Relaxed structures: amorphous Hf74Si26 oxynitride with 15% N

A learned potential made each cell by melting and quenching, and DFT then relaxed it at 0 K.

A cell of the glass, with its volume free (Hf26N10O55Si9), relaxed in r2SCAN+rVV10:
100
Lattice="10.6318 0 0 0 10.6318 0 0 0 10.6318" pbc="T T T"
Hf 8.195 3.532 0.048
N 6.025 4.078 0.1
Hf 7.464 8.565 0.141
O 6.534 10.467 0.087
O 3.723 7.599 0.209
O 0.659 5.121 0.376
O 3.707 5.049 0.797
O 8.667 5.156 1.148
O 3.137 2.005 1.2
Hf 10.415 6.63 1.412
Hf 2.282 8.811 1.422
O 8.035 2.234 1.506
N 6.24 7.321 1.488
O 8.269 9.575 1.732
Hf 4.558 3.557 1.83
Hf 6.973 0.696 1.876
O 1.951 6.708 1.891
O 1.386 0.243 2.168
O 5.261 1.649 2.265
O 10.602 2.551 2.501
N 3.815 9.586 2.5
Hf 7.393 5.911 2.586
O 0.401 8.419 2.593
O 8.971 7.135 2.777
Hf 3.34 0.855 2.927
O 5.987 4.444 3.064
O 0.324 5.093 3.09
Si 0.446 1.118 3.179
O 3.176 3.792 3.275
Hf 5.136 8.213 3.262
Si 10.07 3.795 3.45
O 6.484 10.001 3.434
O 8.508 4.275 3.649
Hf 2.403 5.591 3.612
Hf 8.326 8.886 3.666
O 9.706 0.413 3.769
O 3.971 6.764 3.838
Si 0.544 8.288 4.208
N 6.9 7.34 4.266
N 1.661 1.347 4.503
N 7.113 1.586 4.556
O 1.611 9.382 4.647
O 4.504 0.97 4.672
Hf 6.844 3.606 4.772
O 1.191 6.921 4.765
O 10.355 3.069 4.903
Si 6.169 0.117 5.007
O 9.788 8.478 5.044
O 5.207 9.329 5.321
Hf 8.935 1.371 5.525
O 7.74 9.974 5.524
O 4.965 3.359 5.572
Si 1.461 0.025 5.653
Si 6.618 6.895 5.878
Hf 1.557 3.081 5.974
N 2.447 4.962 5.97
O 6.473 5.27 6.016
Si 4.495 1.876 6.057
O 8.257 3.261 6.337
N 10.579 0.109 6.481
O 9.886 5.484 6.545
O 5.084 7.094 6.587
O 2.733 10.366 6.618
O 5.686 0.917 6.72
O 3.133 2.213 6.841
Hf 1.056 6.437 6.805
Hf 4.437 5.103 6.936
O 7.808 7.428 6.87
Hf 4.053 8.913 6.954
Hf 9.012 9.296 7.082
Si 9.367 4.09 7.226
O 8.359 0.724 7.51
N 0.094 3.029 7.483
O 2.284 7.964 7.602
O 10.299 7.808 7.811
O 5.355 3.772 8.047
Hf 10.154 1.155 8.513
O 4.91 9.657 8.473
O 1.283 5.589 8.589
Hf 8.677 6.628 8.641
Hf 6.485 0.279 8.673
O 1.431 0.687 8.735
O 7.631 9.221 8.727
N 8.93 4.616 8.821
O 3.988 5.876 8.836
Hf 1.194 9.198 8.946
O 9.974 9.897 9.129
O 7.189 2.241 9.269
Si 5.752 3.054 9.396
O 4.838 1.661 9.454
O 2.319 3.158 9.548
Hf 0.541 3.887 9.46
O 6.838 6.855 9.46
Hf 2.935 1.336 9.977
O 9.918 2.396 10.107
Hf 2.39 6.148 10.307
O 2.473 9.965 10.41
Hf 5.259 6.199 10.493
O 9.152 7.43 10.491
O 1.059 7.814 10.472

A cell of the glass, with its volume free (Hf26N10O57Si10), relaxed in r2SCAN+rVV10:
103
Lattice="10.735 0 0 0 10.735 0 0 0 10.735" pbc="T T T"
N 2.497 1.328 0.058
O 3.468 6.544 0.289
O 2.771 3.788 0.438
Hf 9.943 4.367 0.354
O 8.153 0.829 0.602
O 0.626 6.097 0.591
O 10.158 8.309 1.084
N 2.676 9.205 1.086
O 0.11 1.379 1.202
Hf 4.518 8.211 1.219
O 5.171 1.732 1.251
O 8.69 3.242 1.45
Hf 4.301 4.797 1.543
O 8.995 5.861 1.585
O 6.35 8.635 1.836
Hf 1.998 2.284 1.85
O 0.65 3.941 2.026
Hf 8.243 8.057 1.974
Hf 9.079 1.241 2.333
O 6.079 4.152 2.337
O 4.734 6.557 2.421
Hf 0.431 6.968 2.418
Si 2.407 9.751 2.646
Hf 7.959 4.541 2.775
O 2.345 0.621 2.858
N 3.592 3.414 2.973
O 8.479 9.963 3.017
O 1.009 9.049 3.106
Hf 5.447 2.162 3.151
O 3.756 9.1 3.292
O 7.427 6.603 3.392
O 2.036 6.633 3.537
N 7.439 1.716 3.62
O 9.617 3.042 3.624
Si 0.202 3.963 3.6
O 9.665 7.743 3.617
O 10.383 5.445 3.937
O 5.104 0.442 4.123
O 10.277 0.728 4.348
Hf 5.529 6.989 4.273
O 1.335 3.097 4.373
Hf 7.059 10.497 4.486
O 5.977 8.827 4.722
Hf 10.542 9.324 4.717
O 7.926 4.422 4.796
O 4.887 5.191 4.931
Hf 3.324 3.888 4.996
Hf 8.808 6.582 5.219
Si 2.195 6.921 5.18
O 3.735 7.595 5.327
Hf 4.068 9.679 5.304
Hf 8.66 2.374 5.374
O 2.196 10.463 5.426
O 5.382 2.826 5.485
Hf 0.974 1.352 5.786
O 2.296 5.397 5.768
O 8.764 8.645 5.762
O 6.856 6.561 5.916
N 1.036 7.993 5.859
N 7.852 0.624 6.23
O 2.82 2.362 6.242
Hf 6.422 4.621 6.176
O 10.335 2.749 6.536
O 10.57 10.352 6.565
O 5.555 10.484 6.563
O 9.414 5.585 6.783
Hf 6.15 1.735 7.122
N 7.742 3.195 7.076
Hf 8.768 9.839 7.432
O 3.459 9.18 7.497
Hf 1.357 9.265 7.604
Si 2.913 1.78 7.772
N 1.461 0.957 7.886
O 5.406 4.073 7.857
Hf 9.463 4.001 7.967
N 4.389 1.147 8.208
O 7.081 8.841 8.29
O 10.144 8.667 8.442
Hf 5.038 9.806 8.432
O 4.157 6.248 8.609
O 3.059 3.102 8.776
O 9.222 0.637 8.995
Si 5.328 5.181 9.025
O 6.684 6.12 9.028
O 1.869 5.309 9.136
O 1.755 7.716 9.112
O 6.598 1.33 9.222
O 9.577 5.57 9.471
Si 2.814 6.558 9.5
Si 6.896 7.689 9.483
O 8.586 3.078 9.715
N 0.421 3.22 9.667
Si 1.958 3.845 9.723
O 1.343 10.029 9.749
Hf 0.402 1.129 9.809
Si 8.088 1.526 9.89
Hf 10.341 7.388 10.027
O 5.448 8.219 10.027
Hf 4.481 2.014 10.18
O 4.271 10.4 10.223
O 5.158 4.272 10.388
O 8.139 7.79 10.505
Si 2.67 10.376 10.658

A cell of the glass, with its volume free (Hf27N10O57Si9), relaxed in r2SCAN+rVV10:
103
Lattice="10.8506 0 0 0 10.8506 0 0 0 10.8506" pbc="T T T"
Hf 5.461 7.299 0.14
O 10.415 1.187 0.48
O 1.82 6.521 0.492
Hf 0.235 7.989 0.563
Hf 8.455 2.12 0.94
N 0.335 4.079 0.911
Hf 7.506 5.13 0.911
O 1.867 9.47 0.877
O 2.204 1.513 1.017
N 3.176 4.337 1.123
Hf 3.976 2.444 1.312
Hf 6.415 10.381 1.261
O 4.34 8.289 1.643
O 9.602 8.804 1.655
O 4.689 0.323 1.824
O 6.886 3.331 1.777
N 5.86 6.012 1.805
Hf 0.495 2.351 1.921
Hf 1.542 5.239 2.176
O 7.766 0.639 2.329
O 8.856 5.323 2.277
O 7.105 8.849 2.315
Hf 3.177 9.839 2.389
O 0.342 6.944 2.488
O 9.418 2.531 2.642
Si 8.616 8.673 2.942
O 4.554 2.639 3.278
O 1.441 3.568 3.296
Hf 4.676 6.974 3.311
O 2.532 6.714 3.518
N 1.434 9.336 3.453
O 2.643 0.848 3.713
Hf 6.237 3.903 3.742
Si 1.184 7.708 3.7
Si 8.981 5.723 3.826
O 8.779 7.321 3.84
Hf 8.747 1.047 4.05
O 4.106 8.978 4.112
O 8.897 9.794 4.146
O 10.838 1.388 4.213
O 4.523 5.092 4.313
Si 3.677 1.854 4.484
O 7.249 2.272 4.465
O 10.304 5.144 4.607
O 6.077 7.208 4.607
O 7.798 4.958 4.703
Hf 1.235 10.645 4.945
Hf 0.586 3.332 5.085
O 0.404 7.58 5.092
O 4.703 0.881 5.245
N 2.969 3.061 5.48
Si 4.201 4.243 5.721
Si 3.854 9.019 5.75
N 5.759 3.595 5.892
O 7.892 0.381 6.037
O 3.831 7.397 6.232
Hf 6.21 1.579 6.276
O 9.626 2.928 6.275
N 2.525 9.846 6.298
O 10.712 10.153 6.336
Hf 8.84 9.44 6.43
O 1.11 4.695 6.461
Hf 5.982 7.245 6.546
O 7.921 7.678 6.53
O 0.985 1.933 6.633
Hf 10.827 6.343 6.569
O 5.284 9.321 6.588
Hf 7.864 4.225 6.798
O 3.708 4.985 7.095
Si 10.428 2.094 7.492
O 6.839 5.728 7.637
O 1.439 7.165 7.608
O 10.03 8.086 7.636
O 7.468 2.55 7.773
Hf 2.17 3.468 7.75
N 9.416 5.34 7.847
Hf 1.085 9.282 7.872
N 5.664 0.69 8.235
O 9.617 0.936 8.204
Hf 3.264 6.705 8.191
O 7.895 9.569 8.275
O 3.648 2.494 8.486
O 1.383 0.294 8.601
Hf 8.465 6.968 8.576
O 5.272 7.597 8.567
Hf 7.728 0.621 8.725
O 0.198 3.059 8.664
Hf 4.765 9.606 8.695
O 2.962 8.687 8.81
N 1.917 4.954 9.237
Si 4.566 1.473 9.29
O 3.705 0.193 9.86
Hf 10.601 4.677 9.896
O 0.225 9.271 9.865
O 4.075 6.127 10.103
O 10.005 6.638 10.229
O 7.279 6.595 10.318
Hf 1.253 0.142 10.491
O 5.851 9.282 10.466
O 5.134 2.297 10.585
O 8.659 3.781 10.584
O 7.496 0.674 10.692
Si 2.764 5.305 10.651

A cell of the glass, with its volume free (Hf27N10O57Si9), relaxed in r2SCAN+rVV10:
103
Lattice="10.9404 0 0 0 10.9404 0 0 0 10.9404" pbc="T T T"
O 1.033 6.803 0.288
Si 4.571 9.882 0.256
O 6.792 6.725 0.39
O 1.28 0.86 0.553
Hf 10.798 8.59 0.634
O 6.218 9.834 0.573
O 7.916 4.378 0.915
Hf 4.863 6.227 0.902
O 5.744 2.125 0.977
O 0.646 4.135 0.979
O 9.913 10.449 1.109
Hf 7.578 2.41 1.399
N 3.693 10.526 1.541
O 2.984 2.544 1.641
Si 1.978 10.766 1.63
Hf 8.403 6.48 1.716
O 9.936 1.888 1.849
O 10.256 7.112 2.01
N 1.241 9.295 1.995
Si 7.008 9.911 2.109
Hf 0.914 5.823 2.188
O 4.55 4.831 2.265
N 7.732 8.414 2.282
N 7.789 0.437 2.358
Si 9.458 0.37 2.442
Hf 1.183 2.557 2.355
Hf 4.685 2.746 2.546
O 4.845 7.255 2.691
O 1.659 0.639 3.049
O 6.841 3.243 3.122
O 5.712 9.77 3.139
O 2.235 6.822 3.174
Si 4.272 10.571 3.183
O 1.992 4.212 3.363
O 4.543 1.113 3.69
O 10.631 5.163 3.725
N 7.915 6.105 3.676
O 10.135 0.004 3.9
Hf 6.439 7.692 3.873
Hf 3.772 5.847 3.963
Hf 0.84 9.605 3.971
O 3.28 9.739 4.179
O 0.135 2.455 4.304
O 10.45 8.242 4.498
O 4.521 3.734 4.568
Hf 6.858 4.422 4.688
O 5.612 6.04 4.898
Hf 9.613 6.514 4.927
Hf 0.866 4.179 5.099
O 6.544 8.8 5.507
O 3.258 7.397 5.691
Hf 10.171 1.373 5.848
O 8.692 4.527 5.802
O 2.789 5.027 5.758
O 6.674 2.845 5.931
Si 3.737 3.649 6.001
O 1.375 9.832 5.975
O 2.427 2.675 6.103
O 0.352 5.944 6.105
Hf 3.295 9.326 6.165
O 8.807 10.915 6.442
O 8.663 7.115 6.618
O 10.773 3.301 6.705
Hf 8.055 9.099 6.708
Hf 2.046 6.468 7.112
O 0.569 0.851 7.205
Si 9.097 3.825 7.234
O 4.169 10.72 7.245
O 8.874 2.184 7.33
Si 6.164 2.967 7.448
N 4.688 3.835 7.376
O 10.126 8.752 7.586
O 2.266 8.519 7.9
Hf 1.551 2.516 8.029
Hf 0.62 9.889 8.08
O 7.381 3.918 8.163
N 6.037 1.517 8.338
O 9.634 4.851 8.394
Si 4.522 0.724 8.524
N 1.905 4.477 8.489
O 3.648 6.533 8.463
N 7.322 9.718 8.49
Hf 8.017 0.704 8.552
Hf 9.578 7.023 8.568
O 3.226 1.737 8.762
O 0.699 6.693 8.8
O 7.492 6.787 8.915
Hf 3.866 4.694 9.128
O 10.074 0.052 9.164
O 0.175 2.757 9.607
O 4.443 10.654 9.81
Hf 7.551 5.036 9.934
Hf 2.434 7.589 9.91
Hf 0.334 4.838 9.994
O 1.175 9.24 10.044
Hf 7.318 8.457 10.107
N 9.231 8.309 10.244
O 5.546 4.786 10.291
O 8.355 1.675 10.415
O 9.492 5.752 10.543
Hf 10.364 1.208 10.708
O 3.195 5.788 10.841
O 4.18 8.283 10.887

A cell of the glass, with its volume free (Hf26N10O57Si10), relaxed in r2SCAN+rVV10:
103
Lattice="10.7983 0 0 0 10.7983 0 0 0 10.7983" pbc="T T T"
O 4.196 5.702 0.089
Hf 1.687 3.289 0.171
Hf 9.623 5.287 0.276
O 3.666 2.456 0.477
O 8.108 2.289 0.615
N 0.381 9.444 0.62
Hf 6.608 9.414 0.76
Si 0.719 0.287 1.04
Hf 4.028 0.509 1.016
Hf 6.281 6.161 1.036
N 2.264 7.391 1.021
Si 3.183 6.059 1.349
O 10.631 3.643 1.399
O 5.664 4.083 1.605
O 8.133 5.393 1.614
O 2.27 4.715 1.699
O 4.823 9.471 1.782
O 7.285 7.781 1.862
O 2.024 0.726 1.99
O 10.441 6.319 1.981
O 10.259 0.619 2.142
Hf 9.172 2.351 2.25
O 7.137 10.582 2.273
O 4.408 6.459 2.402
Hf 0.832 7.992 2.424
O 4.377 0.82 3.011
Si 6.223 3.941 3.156
Hf 0.553 4.748 3.243
Hf 8.599 6.9 3.193
O 9.762 8.586 3.175
N 7.679 3.164 3.391
O 6.397 5.633 3.552
O 1.321 9.559 3.634
Hf 5.686 10.069 3.608
O 10.386 2.991 3.765
O 1.522 6.65 3.8
Si 5.074 6.628 3.922
Hf 2.665 0.296 4
O 5.673 8.078 4.146
Hf 10.288 10.434 4.134
O 5.096 3.489 4.225
N 9.708 5.307 4.467
O 1.762 4.317 4.806
O 7.511 9.712 4.753
O 0.941 1.009 4.894
O 8.882 1.17 4.9
O 6.213 0.995 5.027
Hf 8.832 3.456 5.088
O 4.063 6.177 5.058
O 3.996 9.975 5.06
N 8.292 7.225 5.241
O 3.269 1.666 5.368
Si 7.62 0.354 5.494
Si 9.596 6.335 5.819
Hf 2.198 6.362 5.782
Hf 5.066 2.456 5.884
O 10.087 9.7 5.877
Hf 1.611 2.713 6.001
O 0.23 7.082 6.178
O 10.324 3.106 6.411
O 2.347 8.409 6.394
O 7.036 3.433 6.463
Hf 7.438 8.487 6.504
O 3.556 3.458 6.881
O 7.586 10.592 7.029
Hf 3.826 9.792 7.103
O 5.493 8.588 7.197
Hf 0.551 8.966 7.166
O 1.582 4.743 7.308
N 9.288 5.557 7.363
O 5.037 0.704 7.533
O 3.355 6.267 7.693
O 9.131 8.325 7.807
O 2.019 10.608 7.928
Si 3.253 4.641 7.973
N 7.065 6.718 7.979
O 1.072 2.217 8.06
Hf 7.136 4.626 8.142
Hf 10.589 4.069 8.158
O 5.033 4.774 8.4
Si 8.718 6.842 8.442
O 10.526 10.495 8.622
Hf 5.098 7.093 8.694
Hf 6.671 0.463 8.798
Si 0.95 0.787 8.85
O 8.445 1.383 8.895
O 3.708 8.585 8.881
O 0.698 8.1 8.997
O 6.423 2.646 9.385
O 2.998 3.917 9.443
N 8.835 4.006 9.397
Si 8.084 2.593 9.868
Hf 9.777 9.042 9.911
O 7.854 9.774 9.929
O 0.576 4.659 9.971
N 9.199 6.993 10.046
O 6.608 5.099 10.188
Hf 2.194 8.619 10.236
Hf 4.928 3.805 10.395
O 5.614 0.2 10.51
N 0.815 1.385 10.489
O 5.831 7.709 10.493
O 2.808 10.413 10.614
